Relaxed structures from a DFT study of a Si dangling bond (backed by two Si and one O) near the interface of HfSiO4 on Si(001)

They can include metastable forms and reference structures, such as a clean host or a free molecule. Learned potentials proposed many of the starting structures, and made any amorphous part.

A periodic cell (H8Hf38O176Si246), relaxed in HSE06:
468
Lattice="10.8885 10.8885 0 -10.8885 10.8885 0 -1.2979 0.0441 32.6726" pbc="T T T"
O 1.192 3.937 0.099
O 3.597 6.819 0.098
O 1.192 14.825 0.099
O 3.597 17.708 0.098
O -1.639 12.316 0.164
O 9.25 12.316 0.164
Si 4.826 5.773 0.447
Si 4.826 16.661 0.447
Si 0.245 5.227 0.476
Si -5.261 10.248 0.462
Si 5.627 10.248 0.462
Si 0.245 16.116 0.476
Si -3.462 8.659 0.647
Si 7.426 8.659 0.647
Si -2.779 13.39 0.637
Si 8.11 13.39 0.637
Si 2.551 7.927 0.735
Si -0.536 11.235 0.71
Si 10.352 11.235 0.71
Si 2.551 18.816 0.735
Si 2.273 2.888 0.766
Si 2.273 13.776 0.766
Si -1.565 4.184 1.741
Si -1.565 15.072 1.741
Si -4.441 6.876 1.804
Si 6.448 6.876 1.804
Si -4.401 12.131 1.771
Si 6.488 12.131 1.771
Si 3.844 4.152 1.911
Si -7.043 9.527 1.865
Si 3.845 9.527 1.865
Si -1.704 9.576 1.9
Si 9.185 9.576 1.9
Si 3.844 15.041 1.911
Si 1.04 1.415 2.062
Si 1.105 6.73 2.071
Si 1.04 12.303 2.062
Si 1.105 17.618 2.071
Si -3.002 5.492 3.099
Si -3.002 16.381 3.099
Si -0.332 8.177 3.232
Si -8.419 10.884 3.241
Si 2.47 10.884 3.241
Si -5.695 13.574 3.158
Si 5.194 13.574 3.158
Si -0.332 19.066 3.232
Si -0.313 2.851 3.3
Si -5.764 8.152 3.292
Si 5.124 8.152 3.292
Si -3.035 10.922 3.291
Si 7.854 10.922 3.291
Si -0.313 13.74 3.3
Si 2.508 5.431 3.393
Si 2.508 16.319 3.393
Si -4.325 14.975 4.501
Si 6.563 14.975 4.501
Si -1.698 6.82 4.57
Si -4.389 9.536 4.625
Si 1.08 9.526 4.575
Si 6.5 9.536 4.625
Si -7.08 12.275 4.58
Si -1.666 12.319 4.61
Si 3.809 12.275 4.58
Si 9.222 12.319 4.61
Si -1.698 17.709 4.57
Si 1.08 20.415 4.575
Si 1.081 4.106 4.689
Si 3.821 6.829 4.705
Si 1.081 14.994 4.689
Si 3.821 17.717 4.705
Si -0.275 10.923 5.92
Si 10.613 10.923 5.92
Si -5.67 16.316 5.946
Si 5.218 16.316 5.946
Si 2.445 2.712 5.984
Si -0.313 5.493 5.964
Si -3.024 8.171 5.969
Si 2.421 8.2 5.992
Si 7.864 8.171 5.969
Si -5.743 10.915 5.964
Si 5.145 10.915 5.964
Si 2.445 13.6 5.984
Si -3.014 13.662 5.961
Si 7.875 13.662 5.961
Si -0.313 16.382 5.964
Si 2.421 19.088 5.992
Si -1.65 4.119 7.333
Si -4.358 6.8 7.344
Si 1.051 6.839 7.322
Si -7.101 9.564 7.342
Si -1.637 9.554 7.28
Si 3.787 9.564 7.342
Si 9.252 9.554 7.28
Si -9.813 12.246 7.334
Si 1.075 12.246 7.334
Si -4.373 12.283 7.302
Si 6.516 12.283 7.302
Si -7.066 14.983 7.299
Si -1.65 15.007 7.333
Si 3.823 14.983 7.299
Si -4.358 17.689 7.344
Si 1.052 17.728 7.322
Si 2.442 5.467 8.636
Si -3.006 10.906 8.637
Si 7.883 10.906 8.637
Si 2.442 16.356 8.636
Si -0.285 2.741 8.68
Si -2.997 5.46 8.719
Si -5.736 8.179 8.685
Si -0.294 8.206 8.668
Si 5.152 8.179 8.685
Si -8.458 10.908 8.716
Si 2.43 10.908 8.716
Si -5.718 13.638 8.669
Si -0.285 13.629 8.68
Si 5.17 13.638 8.669
Si -2.997 16.349 8.719
Si -0.293 19.095 8.668
Si -1.673 1.372 10.017
Si 1.105 4.112 10.011
Si -7.117 6.818 10.033
Si 3.771 6.818 10.033
Si -1.636 6.853 10.04
Si -4.348 9.548 10.023
Si 6.541 9.548 10.023
Si -7.067 12.289 10.027
Si -1.673 12.261 10.017
Si 3.822 12.289 10.027
Si 1.105 15 10.011
Si -1.636 17.741 10.04
Si -4.378 4.094 10.06
Si -9.825 9.529 10.054
Si 1.063 9.529 10.054
Si -4.378 14.982 10.06
Si -3.038 2.701 11.411
Si -5.749 5.473 11.398
Si -0.253 5.487 11.358
Si -8.466 8.168 11.422
Si -3.004 8.191 11.413
Si 2.422 8.168 11.422
Si -11.207 10.897 11.37
Si -5.705 10.924 11.373
Si -0.319 10.897 11.37
Si 5.183 10.924 11.373
Si -3.038 13.589 11.411
Si -8.397 13.67 11.378
Si 2.491 13.67 11.378
Si -5.749 16.361 11.398
Si -0.253 16.375 11.358
Si -3.004 19.08 11.413
Si -1.642 4.118 12.647
Si -9.788 12.269 12.62
Si 1.101 12.269 12.62
Si -1.642 15.006 12.647
Si -7.057 9.557 12.705
Si 3.832 9.557 12.705
Si -4.395 6.833 12.752
Si 1.07 6.802 12.807
Si -1.66 9.56 12.788
Si -4.403 12.243 12.831
Si 6.486 12.243 12.831
Si -7.059 15.011 12.814
Si 3.83 15.011 12.814
Si -4.395 17.721 12.752
Si 1.07 17.691 12.807
Si -1.66 20.448 12.788
Si -0.234 2.759 13.915
Si -0.234 13.647 13.915
Si -3.033 5.404 14.027
Si -8.444 10.933 13.99
Si 2.445 10.933 13.99
Si -3.033 16.293 14.027
Si -5.72 8.246 14.128
Si -0.32 8.173 14.143
Si 5.169 8.246 14.128
Si -0.32 19.061 14.143
Si 2.47 5.477 14.19
Si -3.046 10.862 14.197
Si 7.842 10.862 14.197
Si -5.735 13.635 14.226
Si 5.153 13.635 14.226
Si 2.47 16.365 14.19
Si -1.583 1.448 15.271
Si -1.583 12.337 15.271
Si 1.056 4.04 15.398
Si -1.8 6.827 15.413
Si -9.737 9.56 15.372
Si 1.151 9.56 15.372
Si 1.056 14.929 15.398
Si -1.8 17.716 15.413
Si -7.03 6.875 15.531
Si 3.858 6.875 15.531
Si -7.219 12.275 15.49
Si 3.669 12.275 15.49
Si -4.279 4.074 15.553
Si -4.279 14.963 15.553
Si -4.368 9.49 15.672
Si 6.52 9.49 15.672
Si -0.499 5.304 16.563
Si -11.022 11.079 16.564
Si -0.134 11.079 16.564
Si -0.499 16.193 16.563
Si -5.26 5.876 16.688
Si -5.26 16.765 16.688
Si -2.528 2.967 16.782
Si -8.152 8.532 16.806
Si 2.736 8.532 16.806
Si -5.996 10.792 16.813
Si 4.892 10.792 16.813
Si -2.528 13.856 16.782
Si -3.559 7.543 16.875
Si -8.885 13.328 16.865
Si 2.004 13.328 16.865
Si -3.559 18.432 16.875
O -1.522 4.2 17.218
O -1.522 15.088 17.218
O -9.99 12.151 17.314
O 0.898 12.151 17.314
O -7.05 9.649 17.508
O 3.838 9.649 17.508
H -0.901 10.335 17.593
H -0.901 21.224 17.593
O 0.307 6.181 17.662
O 0.308 17.07 17.662
O -2.684 2.061 18.097
H -5.643 5.511 18.074
O -5.539 11.7 18.105
O 5.349 11.7 18.105
O -2.684 12.949 18.097
H -5.643 16.4 18.074
O -8.815 8.208 18.265
O 2.074 8.209 18.265
O -8.541 13.855 18.352
O 2.348 13.855 18.352
O -3.251 7.537 18.486
O -3.251 18.426 18.486
Hf 0.585 7.168 19.294
Hf 0.585 18.057 19.294
O -7.736 11.54 19.62
O 3.152 11.54 19.62
Si -6.105 11.893 19.602
Si 4.783 11.893 19.602
O -0.972 8.563 19.765
O -11.214 11.343 19.826
O -0.325 11.343 19.826
O -0.972 19.452 19.765
Hf -7.694 9.424 19.883
Hf 3.195 9.424 19.883
Hf -2.058 1.731 19.953
O -1.075 5.89 20.008
Hf -2.058 12.619 19.953
Hf -9.366 13 19.988
Hf 1.522 13 19.988
O -1.075 16.779 20.008
O -6.739 7.74 20.069
O 4.149 7.74 20.069
O -0.117 3.264 20.154
O -5.803 13.343 20.218
O 5.086 13.343 20.218
O -0.117 14.153 20.154
O 1.95 6.26 20.305
O -9.619 9.226 20.318
O 1.27 9.226 20.318
O -3.39 11.289 20.304
O 7.499 11.289 20.304
O -6.549 15.946 20.252
O 4.34 15.946 20.252
O 1.95 17.148 20.305
O -2.56 3.646 20.449
Hf -2.646 7.297 20.356
O -2.56 14.534 20.449
Hf -2.646 18.185 20.356
Si -0.229 9.848 20.494
O -5.691 10.546 20.471
O 5.197 10.546 20.471
Si -0.229 20.736 20.494
Si -1.173 4.396 20.722
Si 3.516 6.382 20.722
Si -1.173 15.284 20.722
Si 3.516 17.271 20.722
Si -6.64 14.518 21.003
Si 4.249 14.518 21.003
O -8.179 14.073 21.086
O 2.71 14.073 21.086
O -3.298 8.992 21.264
O 7.59 8.992 21.264
Si -4.27 10.369 21.439
Si 6.618 10.369 21.439
O -3.834 6.236 21.659
O -3.834 17.124 21.659
O -9.505 11.845 21.883
O 1.384 11.845 21.883
O -7.723 9.769 22.049
O 3.166 9.769 22.049
O -1.561 1.658 22.105
O -0.617 9.908 22.054
O -1.561 12.547 22.105
O -0.617 20.797 22.054
O -0.93 4.741 22.294
O -7.271 6.6 22.299
O 3.617 6.6 22.299
O -1.598 7.367 22.342
O -0.93 15.63 22.294
O -1.598 18.256 22.342
O -5.981 14.77 22.495
O 4.908 14.77 22.495
O -5.153 9.25 22.605
O 5.736 9.25 22.605
Si -8.229 11.189 22.711
Si 2.659 11.189 22.711
O -3.973 11.457 22.655
O 6.916 11.457 22.655
O -7.07 12.249 22.93
O 3.818 12.249 22.93
Si -2.87 12.558 23.122
Si 8.018 12.558 23.122
Si -1.23 6.045 23.216
Hf -3.544 8.008 23.188
Si -1.23 16.933 23.216
Hf -3.544 18.897 23.188
Hf -4.329 5.042 23.325
Hf -6.758 8.201 23.33
Hf 4.131 8.201 23.33
Hf -11.078 11.283 23.308
Hf -0.189 11.283 23.308
Hf -4.329 15.93 23.325
O -3.548 3.11 23.366
O -3.548 13.999 23.366
O -5.152 6.968 23.888
O 5.736 6.968 23.888
O -8.802 7.992 24.033
O 2.086 7.992 24.033
O -2.638 5.907 24.05
O -9.05 10.899 24.091
O 1.838 10.899 24.091
O -2.638 16.795 24.05
O 0.042 6.195 24.174
Hf -6.326 13.58 24.2
Hf 4.563 13.58 24.2
O 0.042 17.083 24.174
O -1.983 11.884 24.349
O 8.906 11.884 24.349
O -3.036 9.131 24.662
O 7.852 9.131 24.662
Si 1.336 6.823 24.885
Si 1.336 17.711 24.885
O -0.242 10.031 24.951
O -5.224 12.209 25.022
O 5.665 12.209 25.022
O -0.241 20.92 24.951
O -5.265 4.386 25.163
O 2.426 5.668 25.226
O -6.927 9.216 25.177
O 3.962 9.216 25.177
O -5.265 15.275 25.163
O 2.426 16.556 25.226
O -7.882 14.015 25.331
O 3.006 14.015 25.331
Hf -9.156 9.439 25.722
Hf 1.733 9.439 25.722
Hf -2.033 10.32 25.798
Hf 8.856 10.32 25.798
Si 2.522 4.393 26.216
O 0.95 7.688 26.195
Si 2.522 15.281 26.216
O 0.949 18.576 26.195
Si -4.984 11.993 26.58
Si 5.905 11.993 26.58
Si -6.376 9.282 26.703
Si 4.512 9.282 26.703
O 1.071 4.27 26.947
O -3.452 11.563 26.918
O 7.436 11.563 26.918
O 1.071 15.158 26.947
O -1.069 1.175 26.965
O -1.069 12.064 26.965
O -5.256 8.176 27.078
O 5.632 8.176 27.078
O -5.84 10.744 27.082
O 5.048 10.744 27.082
Hf -5.179 4.429 27.212
O -9.697 10.644 27.205
O 1.191 10.644 27.205
Hf -5.179 15.317 27.212
O -5.255 13.391 27.305
O 5.634 13.391 27.305
O -1.914 9.181 27.415
O -7.3 15.501 27.448
O 3.589 15.501 27.448
O -1.914 20.069 27.415
O -7.742 9.12 27.534
O 3.146 9.12 27.534
O -3.264 4.722 27.741
O -3.264 15.61 27.741
Si -10.69 11.665 27.828
Si 0.199 11.665 27.828
O -9.769 12.901 28.411
O 1.119 12.901 28.411
O -5.71 6.147 28.648
Si -5.104 7.656 28.63
Si 5.785 7.656 28.63
O -5.71 17.035 28.648
Hf -2.488 11.984 28.679
Hf 8.4 11.984 28.679
Hf 0.592 4.093 28.788
Hf 0.592 14.982 28.788
O -1.327 3.208 28.886
Si -2.422 8.895 28.911
O -1.327 14.097 28.886
Si -2.422 19.783 28.911
Si -2.247 4.596 28.989
O -3.52 7.692 29
Si -2.247 15.485 28.989
O -3.52 18.581 29
O -0.928 5.603 29.072
O -7.364 11.732 29.082
O 3.524 11.732 29.082
O -0.928 16.492 29.072
O -11.484 11.188 29.191
O -0.596 11.188 29.191
O -3.048 10.269 29.475
O 7.84 10.269 29.475
O -5.999 8.563 29.598
O 4.889 8.563 29.598
Si -8.592 12.582 29.59
Si 2.296 12.582 29.59
O -5.637 14.704 29.557
O 5.252 14.704 29.557
Hf 3.676 5.041 29.712
O 1.61 5.712 29.653
Hf -7.549 9.781 29.688
Hf 3.339 9.781 29.688
Hf 3.676 15.929 29.712
O 1.61 16.6 29.653
O -1.097 8.504 29.831
O -3.717 12.967 29.785
O 7.172 12.967 29.785
O -1.097 19.392 29.831
O -9.286 8.784 29.937
O 1.603 8.784 29.937
O -8.49 14.194 29.895
O 2.399 14.194 29.895
O -3.167 4.55 30.331
O -3.167 15.438 30.331
Si -4.338 3.399 30.434
Hf 0.165 7.012 30.412
Si -4.338 14.288 30.434
Hf 0.165 17.9 30.412
O -9.324 11.558 30.62
O 1.564 11.558 30.62
Hf -10.708 10.099 30.752
Hf 0.181 10.099 30.752
O 3.964 5.385 31.601
O -7.045 10.261 31.586
O 3.844 10.261 31.586
O 3.964 16.273 31.601
O -0.946 6.095 31.743
O -0.946 16.983 31.743
H -4.333 8.303 31.952
H 6.555 8.302 31.952
O -4.764 14.075 31.969
O 6.124 14.075 31.969
O 0.408 8.419 32.066
O -11.928 10.783 32.075
O -1.039 10.783 32.075
O 0.408 19.308 32.066
H -9.221 13.121 32.339
H 1.667 13.121 32.339

A periodic cell (H7Hf38O176Si246, charge +1), relaxed in HSE06:
467
Lattice="10.8885 10.8885 0 -10.8885 10.8885 0 -1.2979 0.0441 32.6726" pbc="T T T"
O 1.186 3.935 0.099
O 3.594 6.817 0.102
O 1.185 14.824 0.1
O 3.594 17.707 0.098
O -1.644 12.314 0.165
O 9.244 12.315 0.164
Si 4.822 16.661 0.449
Si 0.241 5.227 0.474
Si 4.822 5.771 0.451
Si -5.264 10.249 0.466
Si 5.623 10.248 0.465
Si 0.242 16.116 0.475
Si -3.467 8.658 0.646
Si 7.421 8.657 0.647
Si -2.784 13.389 0.637
Si 8.104 13.39 0.635
Si 2.548 7.926 0.737
Si -0.541 11.234 0.709
Si 10.347 11.234 0.707
Si 2.548 18.816 0.735
Si 2.268 2.886 0.764
Si 2.268 13.775 0.766
Si -1.57 4.183 1.739
Si -1.569 15.071 1.74
Si -4.445 6.876 1.805
Si 6.443 6.875 1.806
Si -4.405 12.131 1.772
Si 6.483 12.131 1.77
Si 3.838 4.15 1.911
Si -7.047 9.527 1.866
Si 3.841 9.526 1.868
Si -1.708 9.575 1.898
Si 9.181 9.575 1.897
Si 3.839 15.04 1.91
Si 1.035 1.413 2.061
Si 1.1 6.728 2.07
Si 1.035 12.302 2.063
Si 1.101 17.618 2.069
Si -3.007 5.49 3.097
Si -3.007 16.378 3.099
Si -0.338 8.175 3.23
Si -8.425 10.883 3.239
Si 2.463 10.882 3.242
Si -5.701 13.572 3.157
Si 5.189 13.573 3.155
Si -0.337 19.065 3.23
Si -0.319 2.85 3.297
Si 5.119 8.15 3.293
Si -5.769 8.15 3.292
Si -3.039 10.919 3.289
Si 7.849 10.92 3.288
Si -0.319 13.738 3.3
Si 2.502 5.428 3.391
Si 2.503 16.318 3.391
Si -4.331 14.972 4.499
Si 6.558 14.974 4.498
Si -1.704 6.818 4.568
Si -4.394 9.534 4.623
Si 1.073 9.523 4.574
Si 6.495 9.535 4.623
Si -7.085 12.273 4.578
Si -1.673 12.316 4.608
Si 3.804 12.274 4.577
Si 9.217 12.318 4.607
Si -1.702 17.707 4.568
Si 1.075 20.413 4.573
Si 1.075 4.103 4.687
Si 3.815 6.826 4.704
Si 1.077 14.994 4.686
Si 3.816 17.716 4.703
Si -0.285 10.917 5.919
Si 10.607 10.921 5.917
Si -5.677 16.312 5.943
Si 5.213 16.314 5.943
Si 2.439 2.709 5.981
Si -0.319 5.491 5.961
Si -3.031 8.168 5.966
Si 2.414 8.197 5.989
Si 7.859 8.169 5.965
Si -5.749 10.913 5.962
Si 5.14 10.914 5.96
Si 2.441 13.599 5.979
Si -3.02 13.658 5.959
Si 7.87 13.66 5.958
Si -0.318 16.38 5.96
Si 2.416 19.086 5.989
Si -1.656 4.117 7.329
Si -4.364 6.798 7.341
Si 1.044 6.836 7.32
Si -1.647 9.549 7.282
Si -7.106 9.56 7.338
Si 3.781 9.562 7.335
Si 9.247 9.552 7.275
Si -9.819 12.243 7.33
Si 1.069 12.243 7.323
Si -4.38 12.28 7.3
Si 6.511 12.282 7.298
Si -7.073 14.979 7.296
Si -1.654 15.004 7.327
Si 3.818 14.982 7.296
Si -4.363 17.686 7.338
Si 1.047 17.726 7.319
Si 2.436 5.465 8.633
Si -3.018 10.902 8.64
Si 7.877 10.903 8.633
Si 2.437 16.354 8.634
Si -0.291 2.739 8.675
Si -3.004 5.457 8.716
Si -5.743 8.176 8.682
Si -0.3 8.201 8.668
Si 5.146 8.176 8.675
Si -8.463 10.905 8.711
Si 2.422 10.907 8.705
Si -5.724 13.634 8.667
Si -0.289 13.623 8.67
Si 5.165 13.636 8.666
Si -3.003 16.344 8.71
Si -0.3 19.092 8.664
Si -1.679 1.372 10.012
Si 1.098 4.108 10.009
Si -7.121 6.815 10.031
Si -1.645 6.848 10.041
Si 3.766 6.817 10.026
Si -9.829 9.526 10.048
Si -4.362 9.543 10.028
Si 1.057 9.53 10.044
Si 6.532 9.545 10.014
Si -7.075 12.285 10.025
Si -1.675 12.256 10.009
Si 3.811 12.288 10.018
Si 1.102 14.991 10.002
Si -1.641 17.734 10.031
Si -4.384 4.093 10.058
Si -4.381 14.979 10.053
Si -0.262 16.359 11.343
Si -3.045 2.696 11.407
Si -5.753 5.471 11.398
Si -0.256 5.483 11.358
Si -8.477 8.162 11.419
Si -3.009 8.19 11.414
Si 2.417 8.172 11.409
Si -11.213 10.894 11.361
Si -5.722 10.924 11.381
Si -0.322 10.896 11.364
Si 5.167 10.917 11.358
Si -3.038 13.585 11.397
Si -8.399 13.672 11.376
Si 2.486 13.666 11.375
Si -5.75 16.362 11.386
Si -3.016 19.068 11.399
Si -1.658 4.12 12.649
Si -9.797 12.269 12.616
Si 1.097 12.266 12.617
Si -1.646 14.997 12.643
Si -7.075 9.547 12.718
Si 3.824 9.556 12.7
Si -4.401 17.715 12.749
Si -4.403 6.834 12.75
Si 1.064 6.813 12.793
Si -1.662 9.56 12.784
Si -4.395 12.237 12.818
Si 6.463 12.241 12.812
Si -7.057 15.015 12.805
Si 3.826 15.008 12.812
Si 1.067 17.666 12.788
Si -1.669 20.44 12.765
Si -0.218 2.775 13.919
Si -0.238 13.642 13.912
Si -3.039 5.412 14.033
Si 2.44 10.931 13.988
Si -8.455 10.956 14.013
Si -3.04 16.282 14.019
Si -5.721 8.248 14.137
Si -0.321 8.176 14.141
Si 5.161 8.243 14.12
Si -0.359 19.014 14.104
Si 2.477 5.502 14.163
Si 7.798 10.826 14.159
Si -3.044 10.862 14.194
Si -5.713 13.643 14.2
Si 5.145 13.629 14.228
Si 2.462 16.355 14.191
Si -1.704 1.484 15.222
Si -1.584 12.335 15.272
Si 1.071 4.086 15.388
Si -1.802 6.835 15.415
Si -9.723 9.422 15.352
Si 1.149 9.559 15.372
Si 1.051 14.919 15.399
Si -1.812 17.695 15.417
Si -7.025 6.86 15.527
Si 3.854 6.881 15.53
Si -7.174 12.295 15.484
Si 3.662 12.273 15.49
Si -4.292 4.082 15.552
Si -4.276 14.958 15.555
Si -4.36 9.491 15.674
Si 6.505 9.48 15.674
Si -10.856 11.23 16.135
Si -0.496 5.323 16.567
Si -0.138 11.074 16.565
Si -0.496 16.185 16.568
Si -5.258 5.879 16.703
Si -5.268 16.758 16.682
Si -2.55 3.001 16.808
Si -8.111 8.503 16.841
Si 2.732 8.536 16.81
Si -5.979 10.794 16.817
Si 4.886 10.795 16.814
Si -8.815 13.398 16.825
Si -2.526 13.849 16.79
Si -3.556 7.547 16.886
Si 1.999 13.324 16.869
Si -3.567 18.425 16.878
O -9.94 12.166 17.062
O -1.506 4.199 17.216
O -1.522 15.085 17.225
O 0.895 12.146 17.309
O -7.046 9.656 17.494
O 3.837 9.651 17.504
H -0.906 10.331 17.593
O 0.311 6.189 17.667
O 0.316 17.069 17.656
O -2.678 2.052 18.087
H -5.648 5.507 18.084
O -5.537 11.699 18.114
O 5.351 11.703 18.101
O -2.682 12.941 18.101
H -5.651 16.394 18.067
O -8.805 8.199 18.275
O 2.071 8.214 18.267
O -8.59 13.817 18.36
O 2.345 13.852 18.354
O -3.248 7.537 18.493
O -3.257 18.419 18.484
Hf 0.593 7.172 19.307
Hf 0.591 18.041 19.3
O 3.157 11.542 19.619
O -7.731 11.552 19.635
Si -6.097 11.896 19.613
Si 4.786 11.896 19.601
O -11.216 11.321 19.74
O -0.966 19.448 19.726
O -0.968 8.562 19.772
O -0.322 11.338 19.829
Hf -7.686 9.436 19.94
Hf 3.199 9.429 19.898
Hf -2.047 1.721 19.953
O -1.067 5.889 20.014
Hf -2.054 12.613 19.961
Hf 1.529 13.004 20.002
O -1.068 16.775 20.005
O -6.735 7.746 20.07
O 4.161 7.748 20.058
Hf -9.336 13.033 20.065
O -0.101 3.266 20.179
O 5.093 13.347 20.215
O -5.793 13.351 20.22
O -0.111 14.152 20.159
O 1.971 6.254 20.295
O -9.618 9.223 20.321
O 1.273 9.217 20.329
O -3.394 11.289 20.309
O 7.509 11.284 20.294
O 4.355 15.95 20.256
O -6.517 15.958 20.25
O 1.963 17.143 20.311
O -2.55 3.641 20.428
Hf -2.641 7.297 20.37
O -2.557 14.531 20.447
Hf -2.644 18.18 20.358
Si -0.225 9.846 20.503
O -5.691 10.549 20.486
O 5.204 10.55 20.468
Si -0.232 20.735 20.459
Si -1.171 4.396 20.729
Si 3.535 6.39 20.718
Si -1.171 15.281 20.724
Si 3.528 17.272 20.728
Si -6.599 14.538 21.016
Si 4.262 14.52 21.008
O -8.148 14.116 21.119
O 2.72 14.079 21.089
O -3.292 8.994 21.275
O 7.597 8.992 21.256
Si 6.624 10.368 21.436
Si -4.264 10.37 21.454
O -3.826 6.233 21.665
O -3.82 17.124 21.661
O -9.497 11.848 21.885
O 1.391 11.844 21.884
O 3.174 9.772 22.05
O -0.625 20.816 22.015
O -1.552 1.654 22.089
O -7.721 9.777 22.064
O -0.612 9.908 22.062
O -1.556 12.545 22.105
O -0.942 4.737 22.302
O -7.258 6.606 22.302
O 3.631 6.608 22.293
O -1.59 7.367 22.345
O -0.93 15.633 22.294
O -1.583 18.262 22.33
O -5.948 14.778 22.506
O 4.92 14.769 22.5
O -5.148 9.251 22.614
O 5.745 9.254 22.601
O 6.924 11.465 22.644
Si -8.222 11.198 22.73
Si 2.666 11.191 22.716
O -3.967 11.463 22.664
O -7.068 12.263 22.934
O 3.823 12.253 22.929
Si -2.859 12.56 23.13
Si 8.031 12.56 23.114
Si -1.224 6.046 23.223
Hf -3.532 8.008 23.201
Si -1.216 16.943 23.211
Hf -3.533 18.902 23.187
Hf -4.318 5.036 23.339
Hf 4.143 8.204 23.337
Hf -11.08 11.266 23.309
Hf -0.182 11.281 23.318
Hf -4.308 15.933 23.347
O -3.518 3.12 23.358
Hf -6.74 8.194 23.353
O -3.526 14.005 23.38
O -5.143 6.968 23.902
O 5.749 6.973 23.89
O -8.786 7.994 24.04
O 2.098 7.992 24.033
O -2.631 5.92 24.061
O -9.054 10.907 24.099
O 1.845 10.9 24.095
O -2.62 16.816 24.053
O 0.056 6.192 24.167
Hf -6.315 13.59 24.216
Hf 4.555 13.585 24.208
O 0.059 17.089 24.162
O 8.918 11.882 24.337
O -1.971 11.886 24.353
O -3.031 9.14 24.665
O 7.854 9.144 24.654
Si 1.346 6.823 24.885
Si 1.347 17.712 24.887
O -0.243 20.905 24.94
O -0.235 10.031 24.956
O -5.225 12.207 25.028
O 5.669 12.217 25.017
O -5.261 4.383 25.162
O 2.436 5.668 25.225
O -6.919 9.228 25.183
O 3.971 9.218 25.177
O -5.255 15.279 25.17
O 2.435 16.555 25.228
O -7.876 14.018 25.338
O 2.999 14.013 25.338
Hf -9.146 9.435 25.733
Hf 1.741 9.438 25.73
Hf -2.025 10.324 25.809
Hf 8.861 10.32 25.803
Si 2.525 4.396 26.221
O 0.955 7.686 26.194
Si 2.521 15.282 26.223
O 0.955 18.573 26.197
Si -4.98 11.995 26.588
Si 5.909 11.996 26.576
Si -6.372 9.287 26.712
Si 4.519 9.285 26.705
O 1.072 4.275 26.946
O -3.447 11.569 26.921
O 7.44 11.565 26.912
O -1.068 1.175 26.96
O -1.065 12.064 26.968
O 1.069 15.166 26.951
O -5.256 8.176 27.081
O 5.637 8.179 27.081
O -5.833 10.746 27.095
O 5.051 10.749 27.077
Hf -5.178 4.431 27.221
O -9.704 10.644 27.202
O 1.192 10.643 27.21
Hf -5.177 15.322 27.228
O -5.256 13.395 27.306
O 5.638 13.393 27.303
O -1.914 9.179 27.419
O -1.913 20.063 27.412
O -7.744 9.124 27.532
O 3.149 9.123 27.531
O -7.299 15.505 27.454
O 3.59 15.501 27.452
O -3.264 4.726 27.744
O -3.262 15.613 27.749
Si -10.69 11.669 27.828
Si 0.203 11.666 27.832
O -9.767 12.904 28.407
O 1.123 12.904 28.412
Si -5.104 7.658 28.635
Si 5.786 7.66 28.634
O -5.711 6.15 28.652
Hf -2.485 11.988 28.686
Hf 8.399 11.989 28.678
O -5.711 17.041 28.653
Hf 0.592 4.096 28.788
Hf 0.593 14.984 28.793
O -1.327 3.21 28.884
Si -2.422 8.897 28.916
O -1.325 14.098 28.892
Si -2.421 19.783 28.91
Si -2.246 4.598 28.991
O -3.521 7.695 29.006
Si -2.245 15.486 28.997
O -3.519 18.582 29.005
O -0.927 5.605 29.074
O -7.364 11.734 29.083
O 3.528 11.734 29.083
O -0.926 16.493 29.078
O -11.485 11.193 29.189
O -0.593 11.191 29.195
O -3.047 10.273 29.478
O 7.841 10.272 29.468
O -6.002 8.567 29.598
O 4.89 8.569 29.599
Si -8.592 12.584 29.589
Si 2.3 12.584 29.591
O -5.634 14.71 29.554
O 5.255 14.708 29.552
Hf 3.673 5.044 29.716
O 1.61 5.714 29.654
Hf -7.55 9.786 29.696
Hf 3.339 9.785 29.693
Hf 3.675 15.932 29.716
O 1.611 16.602 29.656
O -1.097 8.506 29.835
O -3.719 12.969 29.786
O 7.171 12.968 29.785
O -1.096 19.395 29.83
O -9.286 8.788 29.939
O 1.603 8.785 29.939
O -8.49 14.197 29.895
O 2.401 14.196 29.898
O -3.165 4.55 30.334
O -3.165 15.438 30.339
Si -4.339 3.401 30.434
Hf 0.165 7.013 30.414
Si -4.339 14.29 30.436
Hf 0.166 17.903 30.414
O -9.325 11.559 30.617
O 1.569 11.557 30.619
Hf -10.71 10.102 30.752
Hf 0.183 10.1 30.755
O 3.963 5.383 31.606
O -7.047 10.264 31.59
O 3.841 10.261 31.59
O 3.965 16.273 31.605
O -0.948 6.096 31.743
O -0.947 16.986 31.745
H -4.339 8.301 31.951
H 6.549 8.3 31.953
O -4.77 14.075 31.969
O 6.12 14.076 31.967
O 0.407 8.421 32.069
O -11.932 10.785 32.072
O -1.04 10.786 32.076
O 0.406 19.312 32.068
H -9.227 13.118 32.337
H 1.661 13.117 32.338
